Relaxed surfaces of Fe2Ge3O8 (C2/m)

Miller indices refer to the conventional cell with roughly a = 10.3 Å, b = 5.8 Å, c = 5.0 Å, beta = 103.9°. A slab's termination, or an adsorbate's site, needn't be the most stable one. Unless it was free, the lattice is the bulk crystal's, which may come from another functional.

A (100) slab with OH added as an adsorbate (8 Fe, 12 Ge, 1 H and 33 O atoms, net moment 1 μB), relaxed in r2SCAN+U with the first 16 atoms held:
54
Lattice="5.7289 0 0 0 9.8061 0 0 0 23.2553" pbc="T T F"
Fe 5.725 1.148 6.386
Fe 5.724 6.05 6.385
O 1.57 2.033 6.892
O 4.151 2.032 6.894
O 5.724 4.208 6.855
O 1.569 6.935 6.892
O 4.15 6.935 6.893
O 5.724 9.111 6.856
O 2.859 4.434 6.966
O 2.86 9.337 6.966
Ge 2.859 1.14 7.903
Ge 1.402 3.585 7.944
Ge 4.317 3.586 7.944
Ge 2.859 6.043 7.903
Ge 1.402 8.488 7.943
Ge 4.317 8.489 7.944
O 2.858 2.741 8.915
O 2.858 7.644 8.913
O 1.56 0.247 9.008
O 4.157 0.248 9.011
O 5.723 2.908 8.965
O 1.562 5.15 9.015
O 4.154 5.151 9.016
O 5.723 7.808 8.968
Fe 0.003 1.261 10.017
Fe 0.001 6.159 10.03
Fe 2.866 4.841 10.739
Fe 2.868 9.74 10.73
O 1.299 0.954 11.712
O 4.451 0.952 11.71
O 2.874 3.191 11.794
O 0.01 3.361 11.846
O 4.444 5.849 11.752
O 1.306 5.852 11.756
O 2.874 8.081 11.768
O 0.008 8.263 11.853
Ge 0.011 0.067 12.836
Ge 1.469 2.499 12.808
Ge 4.278 2.498 12.805
Ge 1.473 7.424 12.813
Ge 4.274 7.422 12.809
Ge 0.009 4.954 12.868
O 0.007 1.663 13.779
O 2.874 1.79 13.846
O 0.007 6.585 13.796
O 1.351 9.018 13.822
O 4.39 9.02 13.82
O 1.307 4.053 13.868
O 4.437 4.053 13.865
O 2.874 6.804 13.903
Fe 2.872 4.957 14.384
Fe 2.877 0.017 14.66
O 2.834 0.016 16.455
H 3.619 9.72 16.999

A (100) slab with OH added as an adsorbate (8 Fe, 12 Ge, 1 H and 33 O atoms, net moment 1 μB), relaxed in r2SCAN+U with the first 16 atoms held:
54
Lattice="5.7289 0 0 0 9.8061 0 0 0 23.2553" pbc="T T F"
Fe 5.725 1.148 6.386
Fe 5.724 6.05 6.385
O 1.57 2.033 6.892
O 4.151 2.032 6.894
O 5.724 4.208 6.855
O 1.569 6.935 6.892
O 4.15 6.935 6.893
O 5.724 9.111 6.856
O 2.859 4.434 6.966
O 2.86 9.337 6.966
Ge 2.859 1.14 7.903
Ge 1.402 3.585 7.944
Ge 4.317 3.586 7.944
Ge 2.859 6.043 7.903
Ge 1.402 8.488 7.943
Ge 4.317 8.489 7.944
O 2.859 2.741 8.915
O 2.859 7.645 8.913
O 1.56 0.248 9.009
O 4.157 0.249 9.01
O 5.723 2.908 8.965
O 1.561 5.151 9.013
O 4.156 5.152 9.014
O 5.723 7.808 8.968
Fe 5.725 1.258 10.017
Fe 5.724 6.157 10.031
Fe 2.86 4.844 10.739
Fe 2.861 9.742 10.732
O 1.288 0.953 11.711
O 4.439 0.952 11.709
O 2.862 3.194 11.795
O 5.727 3.36 11.847
O 4.431 5.848 11.752
O 1.294 5.85 11.755
O 2.861 8.08 11.766
O 5.726 8.263 11.851
Ge 5.728 0.066 12.837
Ge 1.458 2.499 12.808
Ge 4.266 2.499 12.807
Ge 1.46 7.424 12.812
Ge 4.262 7.423 12.808
Ge 5.726 4.953 12.868
O 5.725 1.663 13.778
O 2.863 1.79 13.842
O 5.724 6.584 13.794
O 1.338 9.016 13.823
O 4.379 9.02 13.819
O 1.296 4.053 13.87
O 4.426 4.053 13.869
O 2.862 6.804 13.902
Fe 2.861 4.958 14.383
Fe 2.863 0.017 14.659
O 2.828 0.037 16.456
H 3.631 0.029 16.983

A (100) slab with O added as an adsorbate (8 Fe, 12 Ge and 33 O atoms, net moment 0.6 μB), relaxed in r2SCAN+U with the first 16 atoms held:
53
Lattice="5.7289 0 0 0 9.8061 0 0 0 23.2553" pbc="T T F"
Fe 5.725 1.148 6.386
Fe 5.724 6.05 6.385
O 1.57 2.033 6.892
O 4.151 2.032 6.894
O 5.724 4.208 6.855
O 1.569 6.935 6.892
O 4.15 6.935 6.893
O 5.724 9.111 6.856
O 2.859 4.434 6.966
O 2.86 9.337 6.966
Ge 2.859 1.14 7.903
Ge 1.402 3.585 7.944
Ge 4.317 3.586 7.944
Ge 2.859 6.043 7.903
Ge 1.402 8.488 7.943
Ge 4.317 8.489 7.944
O 2.859 2.742 8.908
O 2.859 7.644 8.911
O 1.558 0.248 9.015
O 4.158 0.249 9.016
O 5.724 2.902 8.962
O 1.557 5.151 9.011
O 4.16 5.152 9.012
O 5.723 7.805 8.963
Fe 5.725 1.265 10.039
Fe 5.724 6.163 10.023
Fe 2.86 4.884 10.76
Fe 2.859 9.788 10.756
O 1.293 0.973 11.714
O 4.427 0.972 11.713
O 2.859 3.197 11.716
O 1.283 5.887 11.674
O 4.438 5.886 11.673
O 5.723 3.38 11.806
O 2.86 8.132 11.754
O 5.725 8.291 11.822
Ge 1.458 2.561 12.794
Ge 4.26 2.561 12.794
Ge 1.459 7.43 12.796
Ge 4.26 7.43 12.797
Ge 5.724 0.072 12.854
Ge 5.724 4.976 12.851
O 5.723 6.594 13.744
O 5.723 1.699 13.754
O 1.343 4.131 13.779
O 4.374 4.131 13.778
O 2.859 6.743 13.803
O 1.297 8.993 13.84
O 4.421 8.993 13.84
O 2.859 1.909 13.851
Fe 2.859 0.078 14.403
Fe 2.859 4.963 14.738
O 2.881 5.017 16.377

A (100) slab with O added as an adsorbate (8 Fe, 12 Ge and 33 O atoms), relaxed in r2SCAN+U with the first 16 atoms held:
53
Lattice="5.7289 0 0 0 9.8061 0 0 0 23.2553" pbc="T T F"
Fe 5.725 1.148 6.386
Fe 5.724 6.05 6.385
O 1.57 2.033 6.892
O 4.151 2.032 6.894
O 5.724 4.208 6.855
O 1.569 6.935 6.892
O 4.15 6.935 6.893
O 5.724 9.111 6.856
O 2.859 4.434 6.966
O 2.86 9.337 6.966
Ge 2.859 1.14 7.903
Ge 1.402 3.585 7.944
Ge 4.317 3.586 7.944
Ge 2.859 6.043 7.903
Ge 1.402 8.488 7.943
Ge 4.317 8.489 7.944
O 2.859 2.749 8.919
O 2.858 7.651 8.918
O 1.563 0.247 9.012
O 4.159 0.249 9.011
O 5.724 2.907 8.966
O 1.565 5.148 9.009
O 4.161 5.152 9.012
O 5.723 7.806 8.968
Fe 0.007 1.268 10.036
Fe 0.009 6.155 10.034
Fe 2.901 4.759 10.717
Fe 2.874 9.676 10.721
O 4.45 0.886 11.724
O 1.343 5.762 11.73
O 4.478 5.797 11.747
O 1.324 0.88 11.753
O 2.891 3.127 11.797
O 0.031 3.275 11.847
O 2.917 8.033 11.802
O 0.089 8.195 11.862
Ge 5.724 0.016 12.822
Ge 1.5 2.428 12.844
Ge 4.292 2.452 12.824
Ge 1.527 7.29 12.791
Ge 4.324 7.359 12.844
Ge 0.032 4.878 12.851
O 0.016 1.597 13.791
O 0.065 6.5 13.786
O 1.391 8.941 13.808
O 2.913 1.82 13.907
O 1.32 3.995 13.87
O 4.471 4.012 13.866
O 2.915 6.711 13.899
O 4.493 8.918 13.856
Fe 2.892 4.871 14.406
Fe 3.067 0.052 14.74
O 1.476 9.053 15.297

A (100) slab with O added as an adsorbate (8 Fe, 12 Ge and 33 O atoms, net moment 0.6 μB), relaxed in r2SCAN+U with the first 16 atoms held:
53
Lattice="5.7289 0 0 0 9.8061 0 0 0 23.2553" pbc="T T F"
Fe 5.725 1.148 6.386
Fe 5.724 6.05 6.385
O 1.57 2.033 6.892
O 4.151 2.032 6.894
O 5.724 4.208 6.855
O 1.569 6.935 6.892
O 4.15 6.935 6.893
O 5.724 9.111 6.856
O 2.859 4.434 6.966
O 2.86 9.337 6.966
Ge 2.859 1.14 7.903
Ge 1.402 3.585 7.944
Ge 4.317 3.586 7.944
Ge 2.859 6.043 7.903
Ge 1.402 8.488 7.943
Ge 4.317 8.489 7.944
O 2.859 2.742 8.908
O 2.859 7.644 8.911
O 1.558 0.249 9.015
O 4.158 0.25 9.017
O 5.724 2.901 8.963
O 1.557 5.152 9.011
O 4.159 5.152 9.012
O 5.723 7.806 8.962
Fe 5.724 1.265 10.037
Fe 5.723 6.164 10.024
Fe 2.858 4.89 10.759
Fe 2.858 9.798 10.758
O 1.29 0.983 11.715
O 4.426 0.983 11.715
O 2.855 3.207 11.718
O 1.281 5.893 11.673
O 4.434 5.895 11.675
O 5.722 3.393 11.813
O 2.859 8.142 11.754
O 5.722 8.301 11.823
Ge 1.455 2.57 12.795
Ge 4.256 2.571 12.794
Ge 1.457 7.438 12.793
Ge 4.257 7.438 12.8
Ge 5.721 0.082 12.856
Ge 5.72 4.988 12.853
O 5.724 6.605 13.743
O 5.721 1.713 13.757
O 1.348 4.147 13.784
O 4.368 4.144 13.777
O 2.854 6.745 13.799
O 1.296 9.001 13.84
O 4.418 9.001 13.841
O 2.856 1.92 13.855
Fe 2.856 0.087 14.408
Fe 2.859 4.971 14.741
O 3.23 5.193 16.323

A (100) slab with O2H added as an adsorbate (8 Fe, 12 Ge, 1 H and 34 O atoms, net moment 1 μB), relaxed in r2SCAN+U with the first 16 atoms held:
55
Lattice="5.7289 0 0 0 9.8061 0 0 0 23.2553" pbc="T T F"
Fe 5.725 1.148 6.386
Fe 5.724 6.05 6.385
O 1.57 2.033 6.892
O 4.151 2.032 6.894
O 5.724 4.208 6.855
O 1.569 6.935 6.892
O 4.15 6.935 6.893
O 5.724 9.111 6.856
O 2.859 4.434 6.966
O 2.86 9.337 6.966
Ge 2.859 1.14 7.903
Ge 1.402 3.585 7.944
Ge 4.317 3.586 7.944
Ge 2.859 6.043 7.903
Ge 1.402 8.488 7.943
Ge 4.317 8.489 7.944
O 2.859 2.742 8.913
O 2.859 7.644 8.915
O 1.561 0.248 9.013
O 4.156 0.249 9.015
O 5.723 2.905 8.968
O 1.559 5.151 9.009
O 4.157 5.152 9.01
O 5.723 7.81 8.965
Fe 5.725 1.255 10.03
Fe 5.724 6.16 10.019
Fe 2.861 4.843 10.733
Fe 2.861 9.752 10.737
O 1.287 5.861 11.713
O 4.437 5.859 11.715
O 1.295 0.949 11.752
O 4.431 0.949 11.753
O 2.863 3.178 11.759
O 0.003 3.366 11.848
O 2.863 8.101 11.796
O 5.725 8.27 11.846
Ge 1.463 2.527 12.806
Ge 4.264 2.527 12.808
Ge 5.727 4.969 12.848
Ge 1.456 7.407 12.804
Ge 4.267 7.406 12.805
Ge 5.726 0.057 12.867
O 5.728 1.685 13.792
O 1.351 4.119 13.819
O 4.384 4.107 13.817
O 5.727 6.573 13.779
O 2.862 1.905 13.898
O 2.859 6.71 13.852
O 1.295 8.961 13.869
O 4.427 8.959 13.873
Fe 2.86 0.061 14.369
Fe 2.867 4.939 14.66
O 2.758 5.022 16.507
O 4.126 5.523 16.467
H 4.004 6.454 16.706

A (100) slab with O2H added as an adsorbate (8 Fe, 12 Ge, 1 H and 34 O atoms, net moment 1 μB), relaxed in r2SCAN+U with the first 16 atoms held:
55
Lattice="5.7289 0 0 0 9.8061 0 0 0 23.2553" pbc="T T F"
Fe 5.725 1.148 6.386
Fe 5.724 6.05 6.385
O 1.57 2.033 6.892
O 4.151 2.032 6.894
O 5.724 4.208 6.855
O 1.569 6.935 6.892
O 4.15 6.935 6.893
O 5.724 9.111 6.856
O 2.859 4.434 6.966
O 2.86 9.337 6.966
Ge 2.859 1.14 7.903
Ge 1.402 3.585 7.944
Ge 4.317 3.586 7.944
Ge 2.859 6.043 7.903
Ge 1.402 8.488 7.943
Ge 4.317 8.489 7.944
O 2.858 2.742 8.913
O 2.858 7.644 8.915
O 1.561 0.247 9.013
O 4.155 0.248 9.015
O 5.723 2.906 8.968
O 1.559 5.151 9.009
O 4.156 5.152 9.011
O 5.723 7.81 8.965
Fe 5.725 1.255 10.029
Fe 5.724 6.161 10.019
Fe 2.858 4.842 10.732
Fe 2.859 9.748 10.737
O 1.286 5.861 11.716
O 4.435 5.86 11.715
O 1.292 0.949 11.751
O 4.429 0.948 11.751
O 2.859 3.178 11.757
O 5.728 3.366 11.847
O 2.86 8.099 11.799
O 5.723 8.269 11.847
Ge 1.459 2.526 12.805
Ge 4.26 2.527 12.804
Ge 5.722 4.971 12.845
Ge 1.453 7.406 12.807
Ge 4.265 7.406 12.808
Ge 5.723 0.058 12.866
O 5.725 1.686 13.79
O 1.346 4.119 13.82
O 4.38 4.108 13.814
O 5.723 6.572 13.781
O 2.858 1.906 13.896
O 2.857 6.706 13.858
O 1.292 8.961 13.87
O 4.424 8.961 13.871
Fe 2.858 0.064 14.368
Fe 2.859 4.934 14.661
O 2.754 4.969 16.508
O 4.143 5.401 16.555
H 4.055 6.309 16.876

A (100) slab with O2H added as an adsorbate (8 Fe, 12 Ge, 1 H and 34 O atoms, net moment 1 μB), relaxed in r2SCAN+U with the first 16 atoms held:
55
Lattice="5.7289 0 0 0 9.8061 0 0 0 23.2553" pbc="T T F"
Fe 5.725 1.148 6.386
Fe 5.724 6.05 6.385
O 1.57 2.033 6.892
O 4.151 2.032 6.894
O 5.724 4.208 6.855
O 1.569 6.935 6.892
O 4.15 6.935 6.893
O 5.724 9.111 6.856
O 2.859 4.434 6.966
O 2.86 9.337 6.966
Ge 2.859 1.14 7.903
Ge 1.402 3.585 7.944
Ge 4.317 3.586 7.944
Ge 2.859 6.043 7.903
Ge 1.402 8.488 7.943
Ge 4.317 8.489 7.944
O 2.859 2.741 8.915
O 2.859 7.644 8.914
O 1.56 0.247 9.009
O 4.157 0.248 9.011
O 5.723 2.908 8.965
O 1.562 5.15 9.015
O 4.155 5.151 9.016
O 5.723 7.809 8.968
Fe 5.722 1.259 10.016
Fe 5.724 6.159 10.029
Fe 2.861 4.844 10.74
Fe 2.86 9.741 10.731
O 4.434 0.95 11.718
O 1.283 0.952 11.71
O 2.862 3.192 11.789
O 5.723 3.362 11.843
O 1.292 5.854 11.751
O 4.431 5.852 11.752
O 2.863 8.085 11.772
O 5.727 8.265 11.855
Ge 5.725 0.067 12.84
Ge 1.454 2.502 12.799
Ge 4.263 2.501 12.808
Ge 1.462 7.423 12.812
Ge 4.262 7.423 12.814
Ge 5.725 4.955 12.865
O 5.726 1.666 13.777
O 2.851 1.805 13.843
O 5.726 6.584 13.797
O 1.346 9.02 13.825
O 4.388 9.009 13.834
O 1.294 4.055 13.862
O 4.425 4.055 13.865
O 2.86 6.798 13.902
Fe 2.859 4.952 14.386
Fe 2.868 0.036 14.649
O 3.922 0.845 16.503
O 2.79 9.731 16.498
H 4.655 0.265 16.764

A (100) slab with O2H added as an adsorbate (8 Fe, 12 Ge, 1 H and 34 O atoms, net moment 1 μB), relaxed in r2SCAN+U with the first 16 atoms held:
55
Lattice="5.7289 0 0 0 9.8061 0 0 0 23.2553" pbc="T T F"
Fe 5.725 1.148 6.386
Fe 5.724 6.05 6.385
O 1.57 2.033 6.892
O 4.151 2.032 6.894
O 5.724 4.208 6.855
O 1.569 6.935 6.892
O 4.15 6.935 6.893
O 5.724 9.111 6.856
O 2.859 4.434 6.966
O 2.86 9.337 6.966
Ge 2.859 1.14 7.903
Ge 1.402 3.585 7.944
Ge 4.317 3.586 7.944
Ge 2.859 6.043 7.903
Ge 1.402 8.488 7.943
Ge 4.317 8.489 7.944
O 2.859 2.741 8.915
O 2.859 7.645 8.914
O 1.56 0.247 9.008
O 4.157 0.248 9.011
O 5.723 2.908 8.965
O 1.561 5.151 9.013
O 4.156 5.152 9.014
O 5.723 7.808 8.968
Fe 5.722 1.258 10.017
Fe 5.724 6.157 10.03
Fe 2.859 4.838 10.737
Fe 2.858 9.738 10.73
O 1.281 0.948 11.711
O 4.431 0.946 11.72
O 2.859 3.188 11.794
O 5.721 3.356 11.846
O 1.291 5.847 11.752
O 4.428 5.846 11.754
O 2.86 8.078 11.769
O 5.725 8.26 11.853
Ge 5.723 0.062 12.839
Ge 1.451 2.497 12.804
Ge 4.261 2.496 12.813
Ge 1.459 7.418 12.81
Ge 4.26 7.418 12.811
Ge 5.722 4.95 12.866
O 5.723 1.66 13.779
O 2.849 1.798 13.85
O 5.724 6.58 13.795
O 1.342 9.015 13.825
O 4.387 9.003 13.832
O 1.291 4.051 13.866
O 4.423 4.051 13.868
O 2.858 6.797 13.903
Fe 2.856 4.95 14.386
Fe 2.865 0.028 14.646
O 3.959 0.783 16.496
O 2.803 9.7 16.496
H 4.677 0.177 16.734

A (100) slab with O2H added as an adsorbate (8 Fe, 12 Ge, 1 H and 34 O atoms, net moment 1 μB), relaxed in r2SCAN+U with the first 16 atoms held:
55
Lattice="5.7289 0 0 0 9.8061 0 0 0 23.2553" pbc="T T F"
Fe 5.725 1.148 6.386
Fe 5.724 6.05 6.385
O 1.57 2.033 6.892
O 4.151 2.032 6.894
O 5.724 4.208 6.855
O 1.569 6.935 6.892
O 4.15 6.935 6.893
O 5.724 9.111 6.856
O 2.859 4.434 6.966
O 2.86 9.337 6.966
Ge 2.859 1.14 7.903
Ge 1.402 3.585 7.944
Ge 4.317 3.586 7.944
Ge 2.859 6.043 7.903
Ge 1.402 8.488 7.943
Ge 4.317 8.489 7.944
O 2.859 2.741 8.915
O 2.859 7.645 8.913
O 1.56 0.248 9.009
O 4.157 0.249 9.011
O 5.723 2.908 8.966
O 1.561 5.151 9.013
O 4.156 5.152 9.014
O 5.723 7.808 8.968
Fe 5.725 1.257 10.019
Fe 5.725 6.158 10.03
Fe 2.862 4.847 10.737
Fe 2.862 9.745 10.733
O 1.288 0.957 11.714
O 4.438 0.955 11.715
O 2.863 3.198 11.797
O 5.726 3.366 11.847
O 1.296 5.851 11.752
O 4.432 5.851 11.752
O 2.864 8.08 11.758
O 0.004 8.268 11.848
Ge 5.727 0.066 12.848
Ge 1.457 2.502 12.806
Ge 4.268 2.502 12.806
Ge 1.463 7.428 12.805
Ge 4.265 7.43 12.806
Ge 5.727 4.959 12.867
O 5.727 1.67 13.779
O 0 6.587 13.791
O 1.352 9.021 13.819
O 4.385 9.01 13.816
O 2.86 1.804 13.852
O 1.296 4.057 13.87
O 4.427 4.056 13.873
O 2.863 6.809 13.898
Fe 2.861 4.966 14.367
Fe 2.867 0.032 14.66
O 2.759 0.125 16.507
O 4.132 0.616 16.468
H 4.014 1.552 16.688

A (100) slab (8 Fe, 12 Ge and 32 O atoms), relaxed in r2SCAN+U with the first 16 atoms held:
52
Lattice="5.7289 0 0 0 9.8061 0 0 0 23.2553" pbc="T T F"
Fe 5.725 1.148 6.386
Fe 5.724 6.05 6.385
O 1.57 2.033 6.892
O 4.151 2.032 6.894
O 5.724 4.208 6.855
O 1.569 6.935 6.892
O 4.15 6.935 6.893
O 5.724 9.111 6.856
O 2.859 4.434 6.966
O 2.86 9.337 6.966
Ge 2.859 1.14 7.903
Ge 1.402 3.585 7.944
Ge 4.317 3.586 7.944
Ge 2.859 6.043 7.903
Ge 1.402 8.488 7.943
Ge 4.317 8.489 7.944
O 2.859 2.742 8.915
O 2.859 7.644 8.915
O 1.561 0.247 9.012
O 4.156 0.248 9.013
O 5.723 2.907 8.966
O 1.561 5.151 9.012
O 4.156 5.152 9.013
O 5.723 7.809 8.966
Fe 5.725 1.258 10.026
Fe 5.724 6.161 10.024
Fe 2.86 4.836 10.73
Fe 2.86 9.737 10.73
O 1.295 0.943 11.744
O 4.429 0.942 11.743
O 1.295 5.846 11.744
O 4.429 5.845 11.743
O 2.861 3.187 11.789
O 5.726 3.353 11.84
O 2.861 8.089 11.79
O 5.726 8.255 11.841
Ge 1.454 2.508 12.811
Ge 4.268 2.508 12.811
Ge 1.454 7.41 12.812
Ge 4.268 7.41 12.812
Ge 5.725 0.05 12.854
Ge 5.725 4.953 12.853
O 5.725 1.661 13.788
O 5.725 6.563 13.789
O 2.861 1.885 13.899
O 1.286 4.061 13.862
O 4.434 4.061 13.862
O 2.861 6.787 13.899
O 1.287 8.964 13.863
O 4.434 8.964 13.863
Fe 2.86 0.043 14.37
Fe 2.86 4.945 14.37
